Relaxed structures: I4/mmm In(101) on Immm Nb3B4(001)

8 cells of In(101) on 7 of Nb3B4(001), with [11-1] along [010]; the film is strained by −0.7% and −4.2% in the plane and +4.2% along its normal. The learned potential PET-MAD placed the film on the substrate, for up to three pairs of terminations. DFT then relaxed up to 6 Å on each side of the interface, with the rest of the substrate held and the rest of the film rigid, and the same atoms of each slab alone.

The interface (B56In40Nb42), relaxed in r2SCAN+rVV10:
138
Lattice="0 3.2982 0 -21.9876 0 0 0 0 40.32" pbc="T T F"
Nb -18.848 1.648 7.345
Nb -15.707 1.648 7.345
Nb -12.566 1.648 7.345
Nb -9.425 1.648 7.345
Nb -6.284 1.648 7.345
Nb -3.143 1.648 7.345
Nb -0.002 1.648 7.345
B -20.419 3.294 8.05
B -17.277 3.294 8.05
B -14.136 3.294 8.05
B -10.995 3.294 8.05
B -7.854 3.294 8.05
B -4.713 3.294 8.05
B -1.572 3.294 8.05
B -18.849 3.296 8.991
B -15.708 3.296 8.991
B -12.567 3.296 8.991
B -9.425 3.296 8.991
B -6.284 3.296 8.991
B -3.143 3.296 8.991
B -0.002 3.296 8.991
Nb -20.42 1.648 9.893
Nb -17.279 1.648 9.893
Nb -14.138 1.648 9.893
Nb -10.997 1.648 9.893
Nb -7.856 1.648 9.893
Nb -4.715 1.648 9.893
Nb -1.573 1.648 9.893
B -18.849 3.297 10.794
B -15.708 3.297 10.794
B -12.567 3.297 10.794
B -9.426 3.297 10.794
B -6.285 3.297 10.794
B -3.144 3.297 10.794
B -0.003 3.297 10.794
B -20.419 0 11.747
B -17.277 0 11.747
B -14.136 0 11.747
B -10.995 0 11.747
B -7.854 0 11.747
B -4.713 0 11.747
B -1.572 0 11.747
Nb -18.846 1.649 12.479
Nb -15.705 1.649 12.479
Nb -12.564 1.649 12.479
Nb -9.423 1.649 12.479
Nb -6.282 1.649 12.479
Nb -3.141 1.649 12.479
Nb 0 1.649 12.479
Nb -20.417 0 14.307
Nb -17.276 0 14.307
Nb -14.135 0 14.307
Nb -10.994 0 14.307
Nb -7.853 0 14.307
Nb -4.712 0 14.307
Nb -1.571 0 14.307
B -18.846 1.649 15.053
B -15.706 1.649 15.053
B -12.563 1.649 15.053
B -9.421 1.649 15.056
B -6.282 1.649 15.056
B -3.143 1.65 15.055
B -0.001 1.649 15.052
B -20.418 1.649 16.008
B -17.276 1.649 16.013
B -14.133 1.649 16.009
B -10.99 1.649 16.012
B -7.851 1.649 16.015
B -4.714 1.649 16.014
B -1.575 1.65 16.011
Nb -15.705 0.001 16.925
Nb -12.558 0 16.919
Nb -6.282 0 16.929
Nb -3.145 0.002 16.926
Nb -0.006 0 16.917
Nb -18.846 3.297 16.924
Nb -9.42 3.297 16.927
B -20.421 1.647 17.838
B -10.988 1.648 17.848
B -14.131 1.651 17.841
B -1.577 1.651 17.846
B -17.276 1.649 17.853
B -7.851 1.646 17.857
B -4.714 1.652 17.857
B -18.85 1.646 18.725
B -9.42 1.646 18.734
B -6.283 1.649 18.736
B -0.009 1.648 18.717
B -15.702 1.651 18.727
B -12.556 1.651 18.721
B -3.145 1.653 18.733
Nb -14.123 0.004 19.519
Nb -4.715 0.009 19.549
Nb -1.582 0.002 19.535
Nb -20.431 3.296 19.513
Nb -17.275 3.296 19.545
Nb -10.983 3.297 19.537
Nb -7.85 3.29 19.55
In -15.619 1.64 21.547
In -18.945 1.654 21.532
In -12.54 1.643 21.578
In -9.406 1.63 21.627
In -6.282 1.644 21.628
In -3.159 1.679 21.631
In -0.028 1.658 21.566
In -17.333 3.295 23.607
In -21.936 0.326 24.237
In -12.628 2.93 24.293
In -5.028 0.815 24.448
In -10.104 1.045 24.534
In -2.484 2.257 24.548
In -7.552 2.476 24.456
In -15.092 1.471 24.787
In -19.503 1.781 24.886
In -21.271 0.858 27.585
In -15.774 0.858 27.585
In -10.277 0.858 27.585
In -4.78 0.858 27.585
In -18.523 2.507 27.585
In -13.026 2.507 27.585
In -7.529 2.507 27.585
In -2.032 2.507 27.585
In -17.615 0.87 30.352
In -12.118 0.87 30.352
In -6.621 0.87 30.352
In -1.124 0.87 30.352
In -20.364 2.519 30.352
In -14.867 2.519 30.352
In -9.37 2.519 30.352
In -3.873 2.519 30.352
In -19.463 0.891 33.128
In -13.966 0.891 33.128
In -8.469 0.891 33.128
In -2.972 0.891 33.128
In -16.715 2.541 33.128
In -11.218 2.541 33.128
In -5.721 2.541 33.128
In -0.224 2.541 33.128

The strained slab of I4/mmm In(101) alone (In40), relaxed in r2SCAN+rVV10:
40
Lattice="0 3.2982 0 -21.9876 0 0 0 0 25.6" pbc="T T F"
In -12.226 0.936 7.221
In -6.728 0.944 7.216
In -1.234 0.948 7.216
In -17.725 0.966 7.205
In -20.474 2.603 7.22
In -14.974 2.598 7.204
In -9.477 2.597 7.219
In -3.981 2.597 7.21
In -19.552 0.91 10.018
In -14.061 0.905 10.014
In -8.559 0.907 10.017
In -3.067 0.911 10.013
In -11.31 2.549 10.021
In -16.806 2.558 10.008
In -5.812 2.559 10.015
In -0.317 2.559 10.019
In -21.38 0.941 12.799
In -15.883 0.941 12.799
In -10.386 0.941 12.799
In -4.889 0.941 12.799
In -18.631 2.59 12.799
In -13.134 2.59 12.799
In -7.637 2.59 12.799
In -2.14 2.59 12.799
In -17.723 0.954 15.567
In -12.227 0.954 15.567
In -6.73 0.954 15.567
In -1.233 0.954 15.567
In -20.472 2.603 15.567
In -14.975 2.603 15.567
In -9.478 2.603 15.567
In -3.981 2.603 15.567
In -19.571 0.975 18.342
In -14.074 0.975 18.342
In -8.578 0.975 18.342
In -3.081 0.975 18.342
In -16.823 2.624 18.342
In -11.326 2.624 18.342
In -5.829 2.624 18.342
In -0.332 2.624 18.342
